Relaxed structures from a DFT study of the 180° domain wall on (10-10) in wurtzite Al0.667Sc0.167Y0.167N

They can include metastable forms and reference structures, such as a clean host or a free molecule. Learned potentials proposed many of the starting structures, and made any amorphous part.

The alloy with the wall at one place (Al72N108Sc18Y18), relaxed in r2SCAN+rVV10:
216
Lattice="10.1347 0 0 0 9.9219 0 -0.0931 1.5745 25.7355" pbc="T T T"
N 2.733 2.734 0.844
N 7.992 8.737 0.839
N 7.868 2.683 0.905
N 2.49 8.755 0.902
Al 4.623 2.504 0.988
Al 9.761 2.521 0.989
N 7.978 5.596 1.007
Al 4.475 8.922 1.019
Sc 10.052 8.86 0.962
Al 4.617 5.65 1.074
Al 9.878 5.643 1.075
N 2.73 5.717 1.148
Y 7.303 0.687 1.69
N 4.905 0.739 1.757
Y 2.211 0.845 1.837
N 10.064 0.85 1.844
N 0.257 4.044 1.924
Al 2.133 4.142 1.902
Al 7.257 4.133 1.891
Sc 7.271 7.239 1.944
N 5.111 7.318 1.91
N 5.309 4.042 1.978
Al 2.159 7.234 2.038
N 0.269 7.122 2.109
N 2.726 4.187 3.676
N 7.9 4.282 3.664
Al 4.6 4.129 3.81
Al 9.789 4.127 3.774
Al 4.66 7.192 3.81
Y 4.735 0.607 3.947
Sc 9.82 0.661 3.916
N 7.907 7.229 3.932
Al 9.774 7.189 3.907
N 2.737 7.305 3.883
N 7.648 0.519 3.984
N 2.448 0.583 4.01
N 0.139 2.538 4.699
N 5.304 5.626 4.745
Al 2.142 5.656 4.71
Al 7.232 5.698 4.748
N 5.426 8.611 4.675
Sc 2.289 2.483 4.835
Y 7.204 2.555 4.803
N 0.238 5.639 4.822
Al 7.289 8.742 4.793
Al 2.039 8.85 4.816
N 4.841 2.62 4.938
N 0.159 8.732 4.879
N 2.83 5.429 6.466
Al 4.719 5.489 6.636
N 7.771 5.57 6.602
Al 9.679 5.659 6.639
N 7.751 8.599 6.642
N 2.6 8.961 6.6
Al 9.706 8.715 6.695
Y 4.817 8.84 6.743
Al 4.548 2.46 6.826
Sc 9.992 2.451 6.759
N 7.99 2.643 6.78
N 2.541 2.323 6.968
N 5.273 0.917 7.537
Al 2.098 4.1 7.544
Sc 2.171 7.163 7.534
Al 2.057 0.532 7.559
Y 7.563 0.705 7.573
Al 7.244 4.064 7.628
N 0.205 4.248 7.615
Al 7.211 7.057 7.588
N 0.044 10.36 7.628
N 5.287 3.987 7.658
N 5.241 6.943 7.724
N 0.067 7.195 7.661
N 2.15 4.263 9.365
N 2.285 10.33 9.422
N 7.414 4.004 9.518
Al 0.257 4.146 9.487
N 7.325 7.021 9.476
N 2.193 7.379 9.542
Al 0.328 10.467 9.537
Sc 5.235 0.765 9.592
Al 5.468 4.041 9.59
Al 5.415 7.104 9.597
Al 0.288 7.293 9.591
N 7.277 0.892 9.7
N 9.937 2.351 10.192
Y 2.677 2.411 10.291
Al 7.974 2.434 10.396
Al 7.941 5.539 10.441
Al 2.866 8.84 10.428
N 4.871 5.582 10.503
Sc 2.802 5.733 10.521
N 4.865 8.754 10.514
Y 7.771 8.915 10.541
N 9.986 8.929 10.539
N 4.915 2.539 10.563
N 9.876 5.673 10.559
N 7.265 5.377 12.197
N 2.295 8.778 12.227
N 2.021 2.449 12.336
Al 5.538 2.403 12.333
N 7.596 2.396 12.339
Al 5.386 5.538 12.313
Sc 0.017 2.376 12.353
Al 0.338 5.709 12.447
Al 0.381 8.879 12.39
Al 5.331 8.987 12.438
N 2.213 5.743 12.502
N 7.189 9.164 12.633
N 4.937 0.816 13.231
N 4.89 3.95 13.239
Al 7.948 4.026 13.31
N 4.878 7.241 13.257
Y 7.772 7.187 13.325
Al 2.892 7.305 13.255
N 9.976 7.331 13.331
Sc 2.755 3.992 13.383
N 9.852 4.182 13.418
Y 2.721 10.623 13.368
Al 7.892 10.711 13.375
N 9.883 10.456 13.455
N 2.226 7.457 14.995
N 7.245 1.062 15.128
Al 5.37 10.715 15.131
Sc 5.411 3.957 15.231
N 7.524 4.082 15.175
Al 5.317 7.283 15.162
Al 0.366 7.378 15.157
N 2.116 3.785 15.34
Al 0.223 3.972 15.264
Al 0.288 10.678 15.321
N 7.207 7.099 15.386
N 2.119 10.799 15.469
N 4.837 9.017 15.818
Al 7.889 2.496 16.15
N 4.77 5.716 16.07
Y 7.864 9.04 16.108
N 9.789 2.341 16.235
Al 8.007 5.627 16.175
N 10.012 5.707 16.168
N 0.036 8.985 16.249
Sc 2.661 9.031 16.191
N 4.674 2.217 16.279
Al 2.786 2.349 16.34
Y 2.58 5.685 16.273
N 7.141 2.626 17.898
Sc 5.368 5.566 18.042
N 7.456 5.602 17.962
Al 0.348 2.384 18.062
Al 5.254 2.428 18.108
Al 0.216 5.664 18.113
Y 5.051 9.081 18.082
N 2.231 2.422 18.184
Al 0.449 8.997 18.151
N 7.238 8.998 18.157
N 2.416 8.972 18.356
N 2.115 5.645 18.481
N 9.888 7.366 18.845
N 9.774 3.975 18.879
Al 7.872 4.06 18.901
N 4.664 3.922 19.098
N 4.722 7.164 19.083
Sc 7.83 7.309 19.058
N 0 10.653 19.09
Y 7.876 10.802 19.107
Al 2.793 3.985 19.171
Al 2.823 7.248 19.229
Al 2.756 10.772 19.207
N 4.696 10.943 19.244
N 7.222 4.174 20.692
Sc 0.244 3.925 20.935
Al 5.283 3.989 20.889
N 2.335 3.918 21.024
Y 0.197 7.298 21.027
Sc 5.251 7.293 21.022
Al 0.372 10.69 21.041
Al 5.265 10.709 21.027
N 2.452 7.298 21.093
N 7.134 10.524 21.128
N 2.27 10.711 21.056
N 7.481 7.319 21.203
N 4.693 5.486 21.835
N 4.646 9.12 21.752
Al 2.837 5.556 21.89
Al 7.826 5.556 21.866
Al 2.808 9.048 21.867
N 9.877 2.269 21.997
Al 2.886 2.368 22.018
Al 7.904 9.056 21.97
N 9.823 9.195 21.984
N 4.886 2.393 22.084
N 9.716 5.476 22.121
Y 7.626 2.467 22.154
N 7.236 5.201 23.609
N 2.236 5.46 23.692
N 2.267 9.086 23.699
Al 0.309 2.348 23.823
Al 0.343 5.481 23.84
Sc 5.182 5.472 23.83
Al 0.347 9.066 23.757
N 7.422 9.12 23.761
N 2.202 2.361 23.858
Y 5.191 9.029 23.884
Al 5.278 2.325 24.1
N 7.17 2.266 24.366
Y 7.902 7.148 24.585
N 9.926 10.634 24.618
Al 2.76 3.974 24.721
Al 2.645 10.633 24.725
Al 7.878 3.946 24.809
N 9.839 3.946 24.778
N 0.089 7.282 24.78
Sc 2.478 7.26 24.811
Al 8.003 10.556 24.751
N 4.644 3.852 24.874
N 4.735 7.151 24.947
N 4.512 10.779 24.927

The alloy with the wall at one place (Al72N108Sc18Y18), relaxed in r2SCAN+rVV10:
216
Lattice="10.1347 0 0 0 9.9219 0 -0.0931 1.5745 25.7355" pbc="T T T"
N 8.001 8.736 0.843
N 2.744 2.733 0.852
N 7.878 2.685 0.907
N 2.498 8.752 0.905
Al 4.634 2.503 0.993
Al 9.771 2.521 0.991
N 7.989 5.599 1.015
Al 4.486 8.922 1.021
Sc 10.061 8.856 0.968
Al 9.889 5.642 1.083
Al 4.63 5.651 1.078
N 2.743 5.717 1.154
Y 7.315 0.689 1.694
N 4.92 0.737 1.759
Y 2.223 0.842 1.842
N 10.072 0.849 1.848
N 0.273 4.043 1.929
Al 2.149 4.142 1.91
Al 7.271 4.135 1.897
N 5.127 7.321 1.914
N 5.325 4.043 1.981
Al 2.171 7.234 2.044
Sc 7.288 7.24 1.957
N 0.28 7.119 2.123
N 2.747 4.188 3.683
N 7.926 4.286 3.665
Al 4.62 4.127 3.813
Al 9.813 4.125 3.78
Al 4.679 7.189 3.81
Sc 9.824 0.661 3.921
N 7.928 7.23 3.944
Al 9.793 7.185 3.927
N 2.755 7.307 3.883
N 7.65 0.52 3.993
N 2.471 0.577 4.008
Y 4.759 0.597 3.951
N 0.155 2.535 4.707
N 5.337 5.626 4.743
Al 2.172 5.66 4.718
N 5.443 8.599 4.696
Sc 2.301 2.473 4.832
Y 7.235 2.568 4.81
N 0.267 5.626 4.846
Al 7.27 5.698 4.765
Al 7.308 8.738 4.811
Al 2.046 8.851 4.819
N 4.862 2.609 4.928
N 0.167 8.74 4.884
N 2.869 5.463 6.466
Al 4.77 5.501 6.625
N 7.824 5.556 6.614
N 2.581 8.952 6.603
Al 9.736 5.626 6.672
N 7.78 8.607 6.657
Al 9.722 8.74 6.706
Y 4.801 8.789 6.747
Al 4.549 2.449 6.801
Sc 10.049 2.458 6.777
N 8.045 2.649 6.785
N 2.524 2.318 6.958
Y 7.476 0.723 7.54
N 5.245 0.888 7.526
Al 2.039 0.515 7.609
N 5.346 3.975 7.603
Al 2.198 4.115 7.593
Al 7.252 4.056 7.646
Al 7.278 7.052 7.631
Sc 2.167 7.165 7.555
N 0.105 7.202 7.655
N 0.057 10.384 7.664
N 0.318 4.25 7.761
N 5.357 6.922 7.775
N 2.974 4.236 9.255
Al 4.818 4.099 9.447
N 7.893 6.995 9.423
N 2.672 10.315 9.371
Sc 4.759 0.646 9.513
Al 9.752 0.677 9.547
N 7.768 3.998 9.473
Al 9.688 4.061 9.503
Al 9.76 7.157 9.504
N 2.819 7.369 9.475
Al 4.731 7.178 9.557
N 7.845 0.876 9.664
Y 2.26 2.396 10.196
N 0.052 2.379 10.307
N 5.267 2.496 10.418
Al 7.23 5.531 10.413
Al 2.113 8.852 10.385
Al 7.216 2.449 10.452
N 0.184 5.599 10.486
N 5.293 5.631 10.518
Sc 2.278 5.691 10.47
N 5.234 8.773 10.471
N 0.083 8.905 10.495
Y 7.444 8.878 10.543
Al 4.778 2.454 12.247
N 7.908 5.353 12.155
N 2.732 8.732 12.157
N 7.616 2.383 12.326
N 2.896 2.485 12.256
Al 9.778 5.545 12.307
Al 4.654 8.791 12.278
Sc 9.727 2.326 12.381
Al 4.724 5.691 12.369
N 2.836 5.769 12.456
Al 9.814 9.043 12.47
N 7.943 9.25 12.665
N 5.266 4.037 13.184
Al 7.225 3.982 13.21
N 0.021 7.271 13.222
Al 2.081 7.3 13.158
N 5.25 7.29 13.249
N 5.089 10.623 13.167
Al 7.077 0.851 13.262
Y 7.525 7.196 13.301
Sc 2.305 4.035 13.375
N 0.187 4.076 13.372
N 0.249 10.561 13.421
Y 2.544 10.582 13.361
N 2.12 7.45 14.989
N 7.099 1.112 15.115
N 7.472 4.105 15.132
Al 5.329 7.323 15.16
Al 0.269 7.354 15.19
Al 5.247 10.713 15.204
Al 0.231 3.957 15.285
Sc 5.324 3.975 15.255
Al 0.357 10.706 15.322
N 2.153 3.799 15.425
N 7.263 7.159 15.42
N 2.19 10.799 15.542
N 4.781 9.007 15.844
Al 7.844 2.519 16.104
N 4.779 5.766 16.07
Y 7.863 9.138 16.06
N 9.763 2.336 16.222
Al 7.977 5.628 16.16
N 9.973 5.683 16.161
N 0.013 9.013 16.229
Sc 2.631 8.998 16.201
N 4.652 2.238 16.322
Y 2.59 5.726 16.273
Al 2.788 2.361 16.406
N 7.137 2.634 17.885
Sc 5.358 5.575 18.049
N 7.439 5.601 17.957
Al 0.327 2.384 18.072
Al 5.256 2.436 18.129
Al 0.204 5.658 18.107
Al 0.425 9.006 18.147
N 7.235 9.023 18.126
Y 5.045 9.084 18.094
N 2.206 2.424 18.225
N 2.395 8.97 18.364
N 2.104 5.65 18.48
N 9.879 7.367 18.823
N 9.762 3.979 18.88
Al 7.861 4.064 18.898
Sc 7.823 7.327 19.022
N 4.655 3.93 19.105
N 4.712 7.169 19.09
N -0.018 10.654 19.095
Y 7.861 10.812 19.106
Al 2.782 3.992 19.182
Al 2.811 7.251 19.238
Al 2.746 10.771 19.219
N 4.689 10.947 19.254
N 7.218 4.172 20.693
Sc 0.241 3.927 20.938
Al 5.278 3.993 20.896
N 2.331 3.925 21.034
Y 0.181 7.299 21.012
Sc 5.259 7.295 21.024
Al 0.365 10.691 21.046
Al 5.26 10.71 21.035
N 2.437 7.298 21.099
N 7.128 10.522 21.132
N 2.264 10.711 21.066
N 7.488 7.321 21.184
N 4.691 5.492 21.84
N 4.641 9.117 21.753
Al 2.833 5.562 21.898
Al 7.827 5.559 21.861
Al 2.802 9.045 21.873
N 9.876 2.271 22.003
Al 2.882 2.37 22.024
Al 7.904 9.055 21.97
N 9.824 9.192 21.987
N 4.883 2.395 22.09
N 9.718 5.48 22.122
Y 7.624 2.467 22.157
N 7.24 5.204 23.609
N 2.24 5.462 23.701
N 2.27 9.086 23.706
Al 0.312 2.348 23.828
Al 0.347 5.485 23.842
Sc 5.186 5.474 23.833
Al 0.35 9.063 23.761
N 7.426 9.118 23.762
N 2.205 2.362 23.865
Y 5.194 9.029 23.885
Al 5.281 2.326 24.105
N 7.175 2.266 24.37
Y 7.906 7.148 24.595
N 9.932 10.633 24.622
Al 2.765 3.975 24.728
Al 2.649 10.632 24.73
Al 7.884 3.948 24.811
N 9.845 3.949 24.78
N 0.094 7.283 24.787
Sc 2.484 7.262 24.818
Al 8.009 10.555 24.755
N 4.649 3.854 24.878
N 4.517 10.778 24.929
N 4.745 7.152 24.952

The alloy with the wall at one place (Al72N108Sc18Y18), relaxed in r2SCAN+rVV10:
216
Lattice="10.1347 0 0 0 9.9219 0 -0.0931 1.5745 25.7355" pbc="T T T"
N 2.736 2.739 0.849
N 7.868 2.691 0.909
N 7.992 8.745 0.854
N 2.488 8.759 0.906
Al 4.626 2.508 0.988
Al 9.761 2.526 0.994
N 7.982 5.604 1.03
Al 4.476 8.928 1.02
Sc 10.052 8.863 0.974
Al 9.882 5.647 1.089
Al 4.62 5.655 1.076
N 2.733 5.722 1.153
Y 7.306 0.697 1.702
N 4.91 0.743 1.757
Y 2.214 0.849 1.841
N 10.063 0.857 1.853
N 0.264 4.047 1.933
Al 2.14 4.147 1.909
Al 7.262 4.138 1.903
N 5.116 7.325 1.911
N 5.315 4.048 1.979
Al 2.164 7.239 2.043
Sc 7.276 7.247 1.961
N 0.274 7.124 2.126
N 2.738 4.195 3.681
N 7.917 4.288 3.671
Al 4.612 4.133 3.809
Al 9.804 4.129 3.784
Al 4.67 7.195 3.806
Y 4.75 0.606 3.949
Sc 9.818 0.67 3.926
N 7.922 7.235 3.946
Al 9.786 7.191 3.928
N 2.748 7.314 3.882
N 7.644 0.531 4
N 2.462 0.585 4.009
N 0.148 2.543 4.715
N 5.33 5.633 4.739
Al 2.164 5.667 4.716
N 5.438 8.606 4.687
Sc 2.293 2.482 4.832
Y 7.226 2.575 4.822
N 0.259 5.632 4.847
Al 7.263 5.703 4.766
Al 7.303 8.746 4.81
Al 2.039 8.857 4.816
N 4.852 2.619 4.925
N 0.161 8.747 4.884
N 2.862 5.47 6.463
Al 4.763 5.509 6.618
N 7.817 5.562 6.615
N 2.576 8.96 6.6
Al 9.729 5.635 6.673
N 7.774 8.613 6.656
Al 9.716 8.745 6.705
Y 4.798 8.798 6.736
Al 4.543 2.459 6.794
Sc 10.045 2.468 6.784
N 8.042 2.658 6.796
N 2.518 2.329 6.959
Y 7.478 0.728 7.543
N 5.246 0.899 7.508
Al 2.031 0.523 7.602
N 5.341 3.983 7.598
Al 2.19 4.126 7.593
Al 7.269 7.059 7.627
Sc 2.164 7.172 7.552
Al 7.248 4.066 7.655
N 0.102 7.208 7.655
N 0.051 10.389 7.664
N 0.311 4.264 7.768
N 5.347 6.931 7.764
N 2.966 4.254 9.254
Al 4.811 4.109 9.437
N 7.885 7.001 9.416
N 2.661 10.323 9.361
Sc 4.751 0.657 9.487
Al 9.755 0.683 9.549
N 7.761 4.008 9.489
Al 9.683 4.073 9.51
Al 4.723 7.188 9.543
Al 9.752 7.161 9.503
N 2.812 7.374 9.474
N 7.852 0.886 9.668
Y 2.272 2.408 10.191
N 0.062 2.391 10.3
N 5.251 2.496 10.408
Al 7.23 5.549 10.424
N 5.239 8.793 10.441
Al 2.1 8.859 10.371
Al 7.199 2.451 10.451
N 0.166 5.611 10.509
N 5.289 5.64 10.495
Sc 2.256 5.701 10.473
N 0.076 8.896 10.499
Y 7.453 8.882 10.542
N 2.729 8.763 12.133
N 7.902 5.419 12.185
Al 4.638 8.84 12.227
N 7.613 2.383 12.32
N 2.898 2.507 12.258
Al 4.794 2.457 12.252
Al 4.694 5.665 12.318
Sc 9.703 2.343 12.351
Al 9.776 5.601 12.351
N 2.806 5.741 12.464
Al 9.829 8.992 12.493
N 7.953 9.191 12.667
N 5.331 4.058 13.125
Al 7.24 3.99 13.221
Al 2.135 7.321 13.2
N 5.158 7.301 13.168
N 5.16 10.658 13.218
Al 7.171 0.838 13.325
Y 7.357 7.204 13.347
N 0.16 7.275 13.313
Y 2.445 10.602 13.329
Sc 2.209 4.029 13.386
N 0.101 4.081 13.422
N 0.238 10.569 13.391
N 2.748 7.539 14.95
Al 4.651 7.434 14.969
N 7.919 1.084 15.069
Sc 4.915 3.922 15.144
N 7.676 4.051 15.169
Al 4.76 10.657 15.189
Al 9.794 10.78 15.19
N 2.88 3.8 15.313
Al 9.707 4.048 15.271
Al 9.869 7.207 15.272
N 8.031 7.044 15.378
N 2.896 10.783 15.499
N 5.258 8.979 15.775
N 5.149 5.849 15.975
Al 7.243 2.445 16.135
Al 7.188 5.63 16.13
Y 7.536 9.035 16.074
N 5.356 2.186 16.219
N 0.231 2.412 16.163
N 0.234 5.604 16.171
Y 2.494 5.717 16.217
N 0.045 9.058 16.193
Sc 2.192 9.059 16.177
Al 2.201 2.384 16.28
N 7.257 2.558 18.02
N 7.25 5.542 17.98
Y 4.923 9.053 18.005
Al 0.298 2.398 18.11
Al 5.333 2.392 18.147
Al 0.278 5.631 18.08
Sc 5.189 5.57 18.093
N 2.197 2.41 18.21
N 7.136 8.92 18.188
Al 0.341 8.998 18.171
N 2.337 8.965 18.329
N 2.207 5.624 18.456
N 9.867 7.321 18.8
N 9.766 4.019 18.891
Al 7.859 4.061 18.921
Sc 7.784 7.241 19.011
N 4.668 3.861 19.115
N 4.652 7.197 19.109
N -0.05 10.649 19.109
Al 2.795 3.947 19.177
Al 2.769 7.254 19.244
Y 7.832 10.692 19.152
Al 2.737 10.771 19.196
N 4.683 10.906 19.223
N 7.22 4.179 20.719
Al 5.282 3.986 20.907
Sc 0.228 3.935 20.951
N 2.318 3.92 21.025
Y 0.128 7.298 21.013
Sc 5.259 7.314 21.015
N 2.253 10.709 21.05
Al 5.231 10.694 21.029
N 2.38 7.299 21.096
Al 0.355 10.693 21.055
N 7.489 7.317 21.189
N 7.092 10.509 21.179
N 4.677 5.502 21.82
N 4.609 9.11 21.764
Al 2.815 5.566 21.884
Al 7.814 5.557 21.881
Al 2.773 9.039 21.874
N 9.868 2.272 22.007
Al 2.869 2.369 22.02
Al 7.888 9.046 21.994
N 9.806 9.197 21.994
N 4.865 2.391 22.084
N 9.705 5.483 22.139
Y 7.615 2.46 22.159
N 7.217 5.205 23.621
N 2.234 5.463 23.695
N 2.251 9.088 23.708
Al 0.3 2.349 23.834
Sc 5.163 5.478 23.823
Al 0.333 9.062 23.77
N 7.418 9.106 23.786
N 2.193 2.362 23.863
Al 0.34 5.488 23.851
Y 5.184 9.03 23.887
Al 5.269 2.325 24.102
N 7.162 2.265 24.372
Y 7.892 7.137 24.612
N 9.918 10.634 24.628
Al 2.756 3.976 24.724
Al 2.637 10.634 24.73
Al 7.869 3.947 24.814
N 9.834 3.95 24.784
N 0.083 7.282 24.796
Sc 2.473 7.264 24.818
Al 7.996 10.554 24.764
N 4.639 3.856 24.872
N 4.504 10.78 24.928
N 4.732 7.153 24.95
